Relaxed structures from a DFT study of interstitial O near the interface of amorphous SiO2 on amorphous InGaZnO4

They can include metastable forms and reference structures, such as a clean host or a free molecule. Learned potentials proposed many of the starting structures, and made any amorphous part.

A periodic cell (Ga20In20O151Si35Zn20), relaxed in r2SCAN:
246
Lattice="11 0 0 0 11 0 0 0 26.3236" pbc="T T T"
O 7.66 10.027 0.171
Si 9.324 9.998 0.156
O 4.675 10.229 0.163
O 6.694 1.815 0.404
Zn 0.427 5.716 0.497
O 9.886 0.478 0.609
Zn 8.723 2.063 0.612
O 1.927 2.337 0.64
O 4.575 3.591 0.645
O 1.59 7.35 0.551
O 1.928 10.248 0.72
Ga 6.224 0.091 0.789
O 9.542 5.944 0.962
In 5.518 5.712 1.156
O 6.697 7.463 1.179
O 9.988 8.92 1.17
In 0.82 0.765 1.583
Zn 2.776 3.715 1.829
Ga 0.953 8.581 1.917
In 8.642 7.412 2.024
O 8.998 3.174 2.147
O 0.974 4.684 2.123
O 6.121 10.624 2.53
O 4.019 5.415 2.58
Zn 4.582 9.361 2.723
Ga 10.609 3.623 2.849
O 2.692 8.497 2.845
O 6.673 4.946 2.959
O 10.962 7.4 3.1
O 0.605 10.193 3.103
O 0.419 1.999 3.195
O 5.823 2.577 3.195
O 3.544 10.986 3.306
Zn 7.694 2.728 3.469
O 3.188 3.11 3.657
Ga 4.872 4.096 3.669
O 7.487 5.946 3.667
Zn 3.646 6.986 3.715
O 8.252 8.62 3.687
Zn 0.872 5.84 3.849
Zn 7.568 10.368 3.849
Ga 2.214 10.019 4.069
In 5.12 0.946 4.151
O 8.541 0.995 4.235
O 5.126 8.181 4.3
O 10.406 4.516 4.507
In 10.627 0.723 4.683
In 10.032 8.237 4.793
Zn 6.892 7.566 4.899
O 2.405 6.177 4.963
Ga 2.6 2.263 5.151
O 1.718 0.654 5.347
O 4.853 4.707 5.432
In 8.48 5.025 5.421
O 6.325 10.761 5.382
O 7.342 3.284 5.516
O 2.558 9.117 5.643
O 10.427 9.963 5.774
O 4.267 1.847 5.898
O 8.599 7.035 5.853
Zn 5.025 9.274 6.001
O 0.201 7.095 6.147
O 10.142 1.961 6.329
Ga 3.22 5.043 6.295
In 7.976 1.316 6.35
O 1.937 3.593 6.359
Zn 10.943 3.74 6.391
Ga 1.928 7.592 6.483
Ga 5.73 3.634 6.717
O 6.267 8.001 6.987
In 2.037 10.556 7.229
O 9.524 4.865 7.318
O 3.05 6.465 7.433
O 6.197 1.928 7.542
O 4.261 10.185 7.546
Ga 10.05 6.72 7.564
Ga 4.575 1.014 7.661
O 6.688 5 7.658
Zn 10.036 9.943 7.678
O 8.148 10.676 7.675
O 4.094 3.966 7.883
Ga 7.534 8.944 7.918
O 2.804 1.311 8.213
O 1.622 8.688 8.179
O 9.237 8.225 8.292
O 0.372 0.075 8.446
Zn 10.419 1.736 8.36
O 8.554 2.302 8.449
Ga 2.45 3.094 8.397
Zn 5.757 6.671 8.418
Ga 8.008 4.09 8.63
O 0.608 3.321 8.754
O 0.39 6.241 8.831
Ga 6.937 1.468 9.347
In 2.333 7.023 9.393
O 4.395 7.666 9.499
O 5.131 0.744 9.609
O 6.858 9.067 9.644
Ga 10.816 4.73 9.675
In 4.793 9.651 9.727
Zn 4.892 4.133 9.835
O 6.673 3.311 9.904
O 8.982 4.963 9.947
Zn 0.976 9.679 9.956
O 3.176 3.086 10.215
O 6.294 6.104 10.441
O 3.498 5.6 10.573
O 2.896 10.163 10.713
O 7.728 0.713 10.844
O 10.348 10.35 10.807
In 3.158 1.173 10.918
In 8.405 9.627 10.904
O 1.431 8.05 11.104
Ga 7.947 5.877 11.241
O 0.566 5.001 11.341
Ga 4.79 6.757 11.328
O 9.79 2.56 11.398
Zn 2.399 4.297 11.516
O 8.986 7.333 11.667
Ga 10.587 0.925 11.772
In 7.752 2.685 11.787
O 1.288 1.627 11.918
O 4.772 8.517 12.054
O 5.729 2.52 12.332
In 0.178 6.93 12.35
Zn 10.595 3.856 12.617
O 7.625 4.661 12.589
In 2.717 8.965 12.729
O 7.593 9.488 12.824
O 3.618 1.123 13.007
O 4.581 5.73 13.079
O 9.941 0.082 13.354
O 2.464 4.176 13.446
O 2.204 6.882 13.402
Si 5.116 1.547 13.513
Ga 5.771 9.211 13.533
Zn 7.918 0.236 13.647
O 10.247 5.524 13.642
Zn 8.538 7.919 13.564
O 5.935 0.143 13.652
O 10.435 8.422 13.675
O 1.386 10.214 13.746
In 5.97 4.227 13.89
Si 3.125 5.628 13.895
In 1.908 2.02 13.951
O 8.221 2.114 13.983
O 10.865 2.689 14.14
Si 10.845 9.927 14.111
O 6.662 7.77 14.401
O 4.089 9.221 14.517
O 5.099 2.54 14.762
Si 9.463 2.553 14.959
Si 9.762 5.46 15.183
O 8.665 6.661 15.415
O 9.081 4.034 15.512
O 6.366 5.307 15.531
O 3.425 5.631 15.487
Si 7.008 6.74 15.623
O 10.351 10.057 15.665
O 2.141 2.014 15.928
O 0.038 5.666 16.137
Si 4.053 9.683 16.088
O 9.689 1.554 16.208
O 5.382 10.577 16.303
O 2.736 10.508 16.502
O 7.892 10.738 16.528
Si 9.494 0.009 16.647
Si 3.594 5.096 17.012
O 6.643 7.408 17.046
Si 2.474 1.007 17.109
O 4.412 3.726 17.067
O 4.202 8.444 17.104
Si 6.505 0.161 17.284
O 6.318 1.765 17.423
O 2.094 4.918 17.628
Si 0.576 5.473 17.635
Si 4.962 2.509 17.944
Si 5.249 7.485 17.875
O 3.786 1.402 17.996
O 4.45 6.093 17.97
O 1.262 0.98 18.178
O 9.962 10.737 18.162
O 0.553 6.954 18.299
O 10.588 4.504 18.487
O 6.427 10.518 18.776
Si 10.941 0.697 19.028
O 10.061 2.03 19.296
O 5.717 8.045 19.333
O 5.327 3.062 19.433
O 2.582 8.042 19.639
Si 1.119 7.348 19.743
Si 10.318 3.543 19.76
Si 5.839 9.561 19.932
O 0.344 0.017 20.429
O 3.096 4.047 20.417
O 4.311 9.905 20.376
O 0.13 8.391 20.485
O 1.265 6.013 20.634
O 0.625 3.492 20.703
Si 4.668 3.819 20.677
O 9.061 4.067 20.67
O 5.292 5.303 20.91
Si 3.31 8.757 20.906
Si 1.742 4.555 21.11
Si 0.597 9.706 21.32
O 6.691 9.687 21.297
O 4.032 7.587 21.785
O 2.151 9.505 21.751
O 4.856 2.944 22.029
Si 5.015 6.344 22.116
Si 8.742 3.92 22.25
O 7.425 3.036 22.528
O 6.462 6.932 22.491
O 1.915 4.644 22.709
O 10.778 9.841 22.683
O 6.018 0.773 22.834
Si 6.707 10.308 22.814
O 8.894 8.021 22.914
Si 6.016 2.369 22.993
O 10.053 3.311 22.97
O 8.532 5.373 22.998
O 8.283 10.58 23.13
Si 7.858 6.84 23.26
O 4.372 5.472 23.355
Si 9.418 9.481 23.427
Si 2.93 4.942 23.915
O 6.06 9.342 23.921
O 5.672 2.758 24.531
Si 10.507 3.312 24.525
O 0.687 2.209 24.688
O 2.947 3.546 24.771
O 2.383 6.188 24.803
O 7.604 6.853 24.869
O 9.758 9.512 25.004
O 2.923 0.771 25.113
O 10.847 4.795 25.126
O 2.893 8.925 25.099
O 9.106 3.01 25.328
Si 2.178 2.227 25.351
In 8.651 5.136 25.658
In 6.182 8.346 25.681
Si 2.821 7.424 25.767
Si 3.105 10.339 25.912
Si 5.849 3.12 26.101
O 6.779 4.466 26.244
O 4.368 7.142 26.242

A periodic cell (Ga20In20O151Si35Zn20), relaxed in r2SCAN:
246
Lattice="11 0 0 0 11 0 0 0 26.3236" pbc="T T T"
O 6.85 4.483 0.089
Si 9.353 9.989 0.14
O 7.688 10.041 0.167
O 4.69 10.236 0.157
O 6.704 1.833 0.39
Zn 0.526 5.682 0.409
Zn 8.753 2.042 0.527
O 9.928 0.471 0.552
O 1.943 2.34 0.602
O 4.582 3.644 0.642
O 1.625 7.362 0.563
Ga 6.243 0.101 0.749
O 1.955 10.267 0.697
O 9.662 5.963 0.836
O 6.799 7.449 1.116
In 5.536 5.784 1.218
O 10.031 8.924 1.156
In 0.84 0.774 1.563
Zn 2.823 3.697 1.807
Ga 0.93 8.592 1.918
In 8.741 7.334 1.983
O 9.109 3.098 2.071
O 1.035 4.686 2.089
O 6.096 10.728 2.512
O 4.016 5.466 2.608
Zn 4.539 9.461 2.704
Ga 10.684 3.604 2.809
O 2.666 8.55 2.838
O 10.922 7.405 3.108
O 0.599 10.223 3.079
O 0.504 2 3.206
O 5.934 2.792 3.19
O 7.912 5.379 3.24
O 3.539 0.049 3.356
Zn 7.81 2.736 3.427
O 6.465 5.709 3.381
O 3.27 3.073 3.633
O 8.177 8.59 3.56
Ga 4.866 4.197 3.72
Zn 3.581 7.052 3.733
Zn 0.858 5.843 3.815
Zn 7.558 10.361 3.803
In 5.147 1.097 4.071
Ga 2.192 10.056 4.08
O 8.543 1 4.176
O 5.062 8.269 4.272
O 10.457 4.481 4.476
Zn 6.766 7.452 4.633
In 10.613 0.71 4.651
In 9.885 8.18 4.798
O 2.36 6.187 4.968
Ga 2.589 2.252 5.123
In 8.501 4.979 5.341
O 6.331 10.857 5.324
O 1.692 0.651 5.36
O 4.802 4.726 5.489
O 7.319 3.275 5.557
O 8.348 6.975 5.65
O 2.435 9.104 5.636
O 10.294 9.943 5.704
O 4.265 1.864 5.879
Zn 5.12 9.327 5.986
O 0.09 7.074 6.16
In 7.936 1.291 6.322
O 10.102 1.943 6.302
O 1.911 3.572 6.331
Ga 3.165 5.033 6.322
Zn 10.924 3.712 6.374
Ga 1.838 7.574 6.471
Ga 5.713 3.636 6.734
O 6.205 8.028 7.048
In 2.032 10.531 7.233
O 9.493 4.871 7.28
O 2.951 6.453 7.441
O 4.247 10.189 7.509
Ga 4.552 1.016 7.64
O 6.171 1.924 7.559
Zn 10.014 9.913 7.623
O 6.636 4.987 7.713
Ga 10.086 6.655 7.663
O 8.126 10.662 7.671
O 4.046 3.958 7.9
Ga 7.51 8.931 7.928
O 2.787 1.294 8.207
O 9.21 8.177 8.217
O 1.57 8.663 8.191
Zn 10.383 1.702 8.329
O 0.338 0.045 8.408
Ga 2.428 3.07 8.416
Zn 5.759 6.674 8.432
O 8.536 2.298 8.45
Ga 7.991 4.083 8.625
O 0.584 3.284 8.749
O 0.394 6.18 8.897
Ga 6.916 1.47 9.349
In 2.33 7.014 9.41
O 4.381 7.659 9.511
O 5.114 0.729 9.613
Ga 10.813 4.655 9.734
O 6.867 9.071 9.668
In 4.792 9.641 9.707
Zn 4.88 4.129 9.826
O 6.66 3.307 9.921
O 8.98 4.958 9.937
Zn 0.961 9.669 9.951
O 3.164 3.068 10.228
O 6.307 6.124 10.457
O 3.511 5.587 10.587
O 2.888 10.15 10.706
O 7.721 0.727 10.848
O 10.35 10.365 10.807
In 3.171 1.155 10.933
In 8.4 9.662 10.919
O 1.426 8.043 11.113
Ga 7.955 5.877 11.246
Ga 4.797 6.753 11.342
O 9.8 2.57 11.406
O 0.579 4.973 11.377
Zn 2.42 4.285 11.541
O 9.004 7.325 11.672
Ga 10.599 0.933 11.782
In 7.755 2.687 11.789
O 1.299 1.625 11.936
O 4.777 8.515 12.065
O 5.737 2.522 12.353
In 0.182 6.921 12.36
O 7.636 4.659 12.595
Zn 10.596 3.851 12.653
In 2.724 8.958 12.731
O 7.604 9.494 12.839
O 3.63 1.116 13.022
O 4.594 5.73 13.092
O 9.949 0.081 13.358
O 2.214 6.877 13.412
Si 5.125 1.546 13.53
O 2.484 4.173 13.471
Ga 5.781 9.208 13.539
Zn 8.548 7.917 13.563
O 5.947 0.143 13.667
Zn 7.928 0.239 13.679
O 10.242 5.525 13.651
O 10.444 8.42 13.682
O 1.397 10.21 13.749
In 5.982 4.226 13.904
Si 3.141 5.63 13.911
In 1.923 2.018 13.966
O 8.235 2.119 14.001
Si 10.856 9.925 14.114
O 10.877 2.683 14.163
O 6.681 7.767 14.408
O 4.103 9.215 14.526
O 5.104 2.54 14.78
Si 9.475 2.555 14.981
Si 9.775 5.465 15.197
O 8.682 6.665 15.44
O 9.101 4.038 15.536
O 6.385 5.309 15.543
O 3.45 5.643 15.502
Si 7.026 6.742 15.635
O 10.367 10.06 15.669
O 2.151 2.021 15.943
O 0.072 5.674 16.123
Si 4.071 9.685 16.093
O 9.702 1.555 16.228
O 5.397 10.584 16.305
O 2.752 10.512 16.5
O 7.907 10.739 16.527
Si 9.51 0.007 16.655
Si 3.621 5.11 17.027
Si 2.494 1.006 17.116
O 4.433 3.738 17.088
O 6.662 7.418 17.056
O 4.222 8.455 17.119
Si 6.521 0.171 17.283
O 6.338 1.774 17.419
O 2.119 4.938 17.64
Si 0.6 5.486 17.625
Si 5.272 7.5 17.89
O 3.807 1.403 17.998
Si 4.982 2.511 17.953
O 4.476 6.106 17.987
O 1.286 0.964 18.189
O 9.977 10.728 18.168
O 0.557 6.966 18.29
O 10.61 4.504 18.459
O 6.444 10.536 18.777
Si 10.958 0.692 19.029
O 10.085 2.031 19.28
O 5.741 8.067 19.347
O 5.347 3.042 19.449
O 2.587 8.067 19.621
Si 10.341 3.547 19.732
Si 1.131 7.36 19.731
Si 5.847 9.59 19.937
O 0.35 0.021 20.437
O 3.113 4.029 20.424
O 4.313 9.925 20.363
O 0.14 8.392 20.485
O 9.074 4.072 20.623
O 1.299 6.022 20.612
O 0.641 3.507 20.684
Si 4.684 3.809 20.687
O 5.299 5.299 20.898
Si 3.318 8.771 20.891
Si 1.761 4.564 21.101
Si 0.608 9.707 21.322
O 6.682 9.754 21.308
O 2.162 9.509 21.749
O 4.043 7.596 21.759
O 4.876 2.952 22.051
Si 5.024 6.354 22.093
Si 8.767 3.917 22.202
O 6.477 6.943 22.446
O 7.451 3.034 22.483
O 1.928 4.674 22.701
O 10.79 9.839 22.687
Si 6.718 10.34 22.837
O 6.038 0.807 22.941
O 10.077 3.296 22.911
O 8.559 5.371 22.941
O 8.898 8.022 22.878
Si 6.05 2.412 23.021
O 8.301 10.587 23.138
Si 7.873 6.828 23.212
O 4.384 5.496 23.344
Si 9.425 9.471 23.415
Si 2.95 4.946 23.909
O 6.075 9.344 23.918
O 5.761 2.901 24.544
Si 10.534 3.296 24.464
O 0.704 2.183 24.643
O 2.97 3.532 24.734
O 2.421 6.171 24.842
O 7.605 6.81 24.817
O 9.752 9.461 24.992
O 2.955 0.77 25.078
O 10.902 4.765 25.059
O 2.918 8.922 25.086
Si 2.193 2.217 25.313
O 9.114 3.017 25.256
In 8.678 5.125 25.622
In 6.234 8.332 25.658
Si 2.853 7.434 25.783
Si 3.126 10.343 25.89
Si 5.886 3.176 26.141
O 4.402 7.169 26.266

A periodic cell (Ga20In20O151Si35Zn20), relaxed in r2SCAN:
246
Lattice="11 0 0 0 11 0 0 0 26.3236" pbc="T T T"
O 7.678 9.983 0.076
Si 9.358 10.074 0.113
O 6.831 1.89 0.36
O 9.815 0.529 0.52
O 1.545 7.478 0.484
Zn 8.908 2.142 0.641
O 4.666 3.59 0.552
Zn 0.459 5.76 0.586
Ga 6.384 0.163 0.736
O 2.124 2.543 0.764
In 5.244 5.653 0.793
O 2.175 10.47 0.812
O 9.543 6.005 0.968
O 10.018 9.005 1.182
O 5.973 8.366 1.343
O 6.674 7.087 1.544
Ga 0.897 8.67 1.943
Zn 2.937 3.857 2.067
In 8.797 7.504 2.067
In 1.922 0.976 2.218
O 9.053 3.235 2.22
O 1.048 4.758 2.24
O 6.205 10.934 2.517
O 4.286 5.344 2.65
Zn 4.898 9.314 2.746
Ga 10.693 3.608 2.909
O 2.562 8.325 2.881
O 10.838 7.439 3.126
O 6.028 2.852 3.185
O 0.77 10.239 3.151
O 0.478 2.018 3.343
O 3.637 10.78 3.286
O 3.166 2.44 3.445
Zn 7.875 2.463 3.511
Zn 3.667 6.957 3.719
Ga 5.59 4.524 3.78
O 8.169 8.545 3.752
Zn 7.471 10.309 3.91
In 5.066 1.178 3.994
O 7.057 5.611 4.002
Zn 0.777 5.916 3.986
Ga 2.321 9.767 4.114
O 8.619 0.829 4.294
O 5.129 8.146 4.322
O 10.367 4.511 4.552
In 10.707 0.606 4.691
O 2.438 6.111 4.947
Zn 6.84 7.373 4.947
In 9.96 8.204 4.896
Ga 2.61 2.194 5.205
O 6.173 10.846 5.29
O 1.821 0.542 5.38
O 4.787 4.565 5.443
In 8.409 4.912 5.461
O 7.318 3.108 5.606
O 2.69 8.999 5.719
O 10.653 9.848 5.834
O 4.322 1.888 5.923
O 8.627 6.941 5.932
Zn 5.035 9.29 5.994
O 0.229 6.981 6.115
O 1.907 3.548 6.284
Ga 3.195 4.976 6.296
In 7.977 1.224 6.404
O 10.17 1.842 6.354
Zn 10.909 3.64 6.368
Ga 1.936 7.517 6.524
Ga 5.657 3.469 6.725
O 6.238 7.916 6.973
In 2.011 10.472 7.243
O 9.489 4.748 7.334
O 3.06 6.382 7.458
Ga 10.029 6.612 7.53
O 8.206 10.466 7.479
O 6.168 1.795 7.64
O 6.629 4.883 7.647
O 4.265 10.124 7.598
Ga 4.537 0.941 7.674
Zn 10.072 9.819 7.709
O 4.041 3.894 7.909
Ga 7.543 8.803 7.916
O 2.771 1.26 8.179
O 1.59 8.604 8.176
O 9.248 8.109 8.328
Zn 10.399 1.653 8.383
Zn 5.67 6.577 8.371
O 8.521 2.199 8.48
Ga 2.427 3.028 8.452
O 0.365 10.992 8.501
Ga 7.978 4.004 8.624
O 0.59 3.247 8.759
O 0.388 6.143 8.79
Ga 6.834 1.445 9.435
In 2.297 6.958 9.41
O 4.366 7.615 9.504
O 6.856 9.076 9.619
O 5.041 0.698 9.711
Ga 10.787 4.664 9.667
Zn 4.857 4.097 9.85
In 4.773 9.595 9.758
O 6.641 3.282 9.937
O 8.952 4.897 9.943
Zn 0.947 9.65 9.997
O 3.147 3.027 10.25
O 6.273 6.07 10.428
O 3.478 5.549 10.585
O 2.851 10.109 10.752
O 7.681 0.68 10.881
In 8.372 9.604 10.926
O 10.316 10.319 10.858
In 3.155 1.117 10.975
O 1.385 8.002 11.092
Ga 7.924 5.837 11.224
O 0.538 4.971 11.332
Ga 4.775 6.721 11.322
O 9.77 2.519 11.414
Zn 2.364 4.256 11.528
O 8.953 7.299 11.668
Ga 10.57 0.893 11.817
In 7.739 2.655 11.823
O 1.271 1.593 11.953
O 4.76 8.491 12.044
In 0.135 6.91 12.349
O 5.703 2.505 12.352
Zn 10.568 3.84 12.611
O 7.606 4.641 12.595
In 2.689 8.933 12.729
O 7.574 9.463 12.848
O 3.597 1.104 13.058
O 4.561 5.715 13.08
O 9.918 0.062 13.406
O 2.178 6.864 13.388
Si 5.101 1.529 13.537
O 2.447 4.163 13.459
Ga 5.745 9.193 13.529
O 5.923 0.126 13.647
O 10.224 5.506 13.642
Zn 8.503 7.883 13.565
Zn 7.902 0.204 13.716
O 10.4 8.396 13.697
O 1.361 10.17 13.761
In 5.947 4.212 13.895
Si 3.104 5.62 13.892
In 1.888 2.022 13.977
O 8.205 2.102 14.004
O 10.847 2.693 14.14
Si 10.825 9.894 14.143
O 6.608 7.739 14.395
O 4.054 9.222 14.505
O 5.096 2.522 14.786
Si 9.451 2.556 14.966
Si 9.739 5.46 15.183
O 8.629 6.653 15.399
O 9.07 4.034 15.527
O 6.343 5.283 15.542
O 3.398 5.649 15.484
Si 6.973 6.721 15.618
O 10.355 10.04 15.707
O 2.106 2.032 15.955
O 0.01 5.701 16.135
Si 4.023 9.702 16.072
O 9.705 1.565 16.212
O 5.35 10.608 16.253
O 7.876 10.777 16.435
O 2.714 10.528 16.515
Si 9.481 0.024 16.642
Si 3.561 5.11 17.006
O 6.622 7.397 17.04
Si 2.444 1.023 17.135
O 4.376 3.741 17.052
O 4.197 8.468 17.089
Si 6.49 0.19 17.213
O 6.294 1.786 17.386
O 2.062 4.924 17.619
Si 0.56 5.523 17.63
Si 4.945 2.531 17.928
Si 5.227 7.497 17.864
O 3.763 1.427 18.012
O 4.411 6.114 17.963
O 1.222 0.988 18.198
O 9.884 10.803 18.183
O 0.599 7.016 18.264
O 10.55 4.596 18.506
O 6.451 10.517 18.684
Si 10.879 0.762 19.04
O 10.024 2.118 19.306
O 5.708 8.066 19.313
O 5.352 3.112 19.396
O 2.625 8.13 19.603
Si 1.177 7.406 19.706
Si 10.303 3.63 19.779
Si 5.884 9.592 19.872
O 0.256 0.075 20.446
O 3.105 4.021 20.384
O 4.381 9.976 20.364
O 0.176 8.431 20.455
Si 4.685 3.873 20.637
O 1.352 6.059 20.575
O 0.633 3.543 20.678
O 9.107 4.208 20.746
O 5.234 5.388 20.854
Si 3.341 8.854 20.873
Si 1.771 4.588 21.069
O 6.816 9.746 21.177
Si 0.601 9.757 21.296
O 2.174 9.626 21.686
O 4.036 7.681 21.768
O 4.935 3.037 21.998
Si 4.995 6.417 22.077
Si 8.803 4.022 22.328
O 6.47 6.948 22.439
O 7.514 3.088 22.535
O 6.103 0.84 22.689
O 1.93 4.678 22.668
O 10.806 9.817 22.677
Si 6.767 10.368 22.691
Si 6.09 2.422 22.935
O 8.883 8.034 22.938
O 10.139 3.458 23.031
O 8.319 10.591 23.136
O 8.495 5.429 23.177
O 4.357 5.572 23.334
Si 7.792 6.922 23.32
Si 9.449 9.485 23.438
O 6.002 9.393 23.702
Si 2.885 5.108 23.878
O 5.737 2.76 24.48
Si 10.579 3.46 24.598
O 2.284 6.445 24.594
O 0.755 2.381 24.823
O 2.932 3.807 24.861
O 7.457 7.013 24.923
O 9.814 9.472 25.001
O 3 0.997 25.132
O 2.901 9.126 25.093
O 10.915 4.954 25.172
O 9.162 3.174 25.371
Si 2.25 2.431 25.469
In 6.025 8.589 25.538
In 8.674 5.271 25.622
Si 2.723 7.593 25.654
Si 3.199 10.546 25.892
Si 5.974 3.132 26.033
O 4.283 7.173 26.049
O 6.813 4.546 26.173
O 4.821 10.424 26.291

A periodic cell (Ga20In20O151Si35Zn20), relaxed in r2SCAN:
246
Lattice="11 0 0 0 11 0 0 0 26.3236" pbc="T T T"
O 6.834 4.469 0.005
O 4.7 10.235 0.132
O 7.663 10.011 0.165
Si 9.333 9.961 0.167
O 6.71 1.825 0.381
Zn 0.493 5.697 0.476
O 1.61 7.376 0.538
O 9.901 0.45 0.579
Zn 8.763 2.049 0.556
O 1.946 2.34 0.623
O 4.583 3.636 0.605
O 1.965 10.281 0.698
Ga 6.242 0.1 0.752
O 9.621 5.971 0.886
In 5.441 5.748 1.019
O 6.692 7.421 1.152
O 9.972 8.902 1.208
In 0.827 0.763 1.566
Zn 2.837 3.651 1.854
Ga 0.96 8.57 1.942
In 8.639 7.319 2.041
O 9.12 3.112 2.098
O 1.069 4.686 2.117
O 6.135 10.744 2.518
O 4.186 5.489 2.618
Ga 10.704 3.613 2.833
O 2.717 8.539 2.836
Zn 4.606 9.453 2.752
O 10.976 7.386 3.106
O 0.632 10.203 3.084
O 0.518 1.996 3.206
O 5.998 2.821 3.169
O 7.902 5.478 3.22
O 3.58 0.056 3.333
Zn 7.862 2.658 3.468
O 3.36 3.083 3.647
Zn 3.686 7.063 3.749
O 8.183 8.551 3.691
Ga 4.993 4.247 3.758
Zn 7.55 10.33 3.848
Zn 0.884 5.845 3.888
O 6.633 5.682 4.014
In 5.157 1.145 4.06
Ga 2.243 10.059 4.066
O 8.592 0.945 4.196
O 5.127 8.299 4.31
O 10.47 4.473 4.498
In 10.659 0.71 4.68
In 9.994 8.206 4.783
O 2.446 6.188 4.949
Zn 6.836 7.498 4.95
Ga 2.633 2.284 5.137
O 1.746 0.673 5.346
In 8.476 4.972 5.332
O 6.323 10.896 5.327
O 4.803 4.699 5.53
O 7.347 3.23 5.566
O 2.533 9.132 5.635
O 10.457 9.929 5.741
O 8.599 6.958 5.824
O 4.301 1.883 5.901
Zn 5.079 9.377 5.982
O 0.203 7.064 6.117
In 7.958 1.284 6.348
O 10.129 1.922 6.328
O 1.922 3.588 6.328
Ga 3.173 5.042 6.333
Zn 10.93 3.7 6.39
Ga 1.914 7.608 6.479
Ga 5.714 3.611 6.757
O 6.263 8.008 6.969
In 2.034 10.556 7.223
O 9.496 4.819 7.289
O 3.024 6.477 7.441
Ga 10.031 6.666 7.518
O 4.271 10.194 7.541
O 6.183 1.913 7.592
Zn 10.055 9.899 7.644
O 8.17 10.625 7.62
Ga 4.561 1.021 7.666
O 6.65 4.983 7.701
O 4.053 3.96 7.931
Ga 7.545 8.913 7.919
O 2.793 1.306 8.206
O 1.611 8.687 8.174
O 9.242 8.182 8.255
O 0.36 0.055 8.437
Zn 10.395 1.708 8.365
Ga 2.437 3.078 8.443
Zn 5.734 6.664 8.406
O 8.54 2.278 8.467
Ga 8.01 4.076 8.617
O 0.595 3.299 8.757
O 0.381 6.213 8.8
Ga 6.905 1.482 9.383
In 2.313 7.018 9.393
O 4.387 7.663 9.494
O 5.102 0.737 9.646
O 6.864 9.071 9.637
Ga 10.81 4.72 9.672
In 4.79 9.645 9.729
Zn 4.886 4.138 9.847
O 6.668 3.315 9.931
O 8.976 4.954 9.941
Zn 0.967 9.682 9.954
O 3.169 3.071 10.252
O 6.286 6.107 10.449
O 3.485 5.604 10.582
O 2.884 10.153 10.723
O 10.344 10.355 10.815
O 7.712 0.712 10.862
In 8.398 9.638 10.908
In 3.171 1.159 10.955
O 1.414 8.045 11.097
Ga 7.941 5.871 11.235
O 0.561 4.998 11.338
Ga 4.783 6.757 11.33
O 9.79 2.552 11.41
Zn 2.394 4.3 11.532
O 8.981 7.328 11.664
Ga 10.592 0.922 11.79
In 7.754 2.688 11.803
O 1.292 1.619 11.943
O 4.77 8.518 12.055
In 0.166 6.929 12.346
O 5.729 2.518 12.355
Zn 10.596 3.854 12.618
O 7.624 4.666 12.596
In 2.712 8.959 12.726
O 7.588 9.487 12.827
O 3.62 1.119 13.043
O 4.577 5.732 13.084
O 9.94 0.076 13.368
O 2.2 6.883 13.402
Si 5.12 1.547 13.538
O 2.461 4.181 13.463
Ga 5.769 9.21 13.536
O 10.242 5.521 13.639
Zn 8.53 7.913 13.558
O 5.94 0.143 13.67
Zn 7.92 0.234 13.659
O 10.426 8.415 13.679
O 1.384 10.198 13.752
In 5.967 4.232 13.896
Si 3.124 5.635 13.903
In 1.91 2.03 13.972
O 8.225 2.115 13.996
O 10.867 2.693 14.147
Si 10.844 9.916 14.119
O 6.661 7.768 14.406
O 4.089 9.219 14.52
O 5.102 2.545 14.784
Si 9.468 2.555 14.969
Si 9.765 5.463 15.182
O 8.666 6.66 15.418
O 9.092 4.037 15.526
O 6.367 5.309 15.54
O 3.43 5.646 15.494
Si 7.011 6.74 15.627
O 10.357 10.049 15.675
O 2.123 2.016 15.952
O 0.051 5.682 16.122
Si 4.057 9.685 16.089
O 9.701 1.553 16.215
O 5.384 10.582 16.302
O 2.741 10.511 16.506
O 7.898 10.743 16.52
Si 9.5 0.007 16.649
Si 3.601 5.11 17.018
Si 2.477 1.004 17.124
O 4.41 3.736 17.075
O 6.653 7.412 17.051
O 4.211 8.45 17.109
Si 6.511 0.17 17.276
O 6.325 1.773 17.411
O 2.099 4.938 17.633
Si 0.582 5.493 17.622
Si 4.97 2.514 17.94
Si 5.26 7.494 17.881
O 3.795 1.406 17.998
O 4.46 6.102 17.979
O 1.277 0.956 18.209
O 9.96 10.736 18.167
O 0.554 6.973 18.289
O 10.588 4.518 18.463
O 6.44 10.532 18.77
Si 10.937 0.695 19.036
O 10.065 2.039 19.278
O 5.729 8.06 19.338
O 5.347 3.06 19.429
O 2.587 8.071 19.623
Si 10.324 3.554 19.732
Si 1.132 7.362 19.729
Si 5.852 9.58 19.929
O 3.107 4.024 20.407
O 4.325 9.925 20.373
O 0.308 0.022 20.451
O 0.141 8.39 20.49
O 9.073 4.085 20.646
O 1.3 6.019 20.604
O 0.633 3.501 20.67
Si 4.68 3.816 20.669
O 5.284 5.309 20.896
Si 3.317 8.779 20.893
Si 1.755 4.556 21.083
Si 0.598 9.709 21.328
O 6.707 9.724 21.291
O 2.159 9.529 21.739
O 4.035 7.603 21.769
O 4.88 2.949 22.026
Si 5.011 6.355 22.098
Si 8.766 3.922 22.224
O 7.454 3.03 22.495
O 6.467 6.931 22.465
O 1.914 4.649 22.684
O 10.796 9.817 22.706
Si 6.728 10.323 22.816
O 6.044 0.79 22.88
O 10.081 3.312 22.935
O 8.894 8.012 22.902
Si 6.046 2.39 22.99
O 8.543 5.366 22.986
O 8.306 10.575 23.145
Si 7.857 6.83 23.241
O 4.365 5.491 23.342
Si 9.428 9.46 23.436
Si 2.918 4.963 23.893
O 6.073 9.34 23.901
O 5.726 2.838 24.52
Si 10.531 3.304 24.491
O 0.701 2.193 24.668
O 2.943 3.574 24.758
O 2.361 6.22 24.766
O 7.59 6.83 24.848
O 9.752 9.451 25.017
O 2.966 0.802 25.086
O 10.892 4.773 25.101
O 2.889 8.962 25.058
Si 2.192 2.24 25.333
O 9.113 3.015 25.279
In 8.69 5.139 25.634
Si 2.803 7.463 25.72
In 6.216 8.362 25.664
Si 3.127 10.365 25.885
Si 5.886 3.143 26.102
O 4.361 7.169 26.163
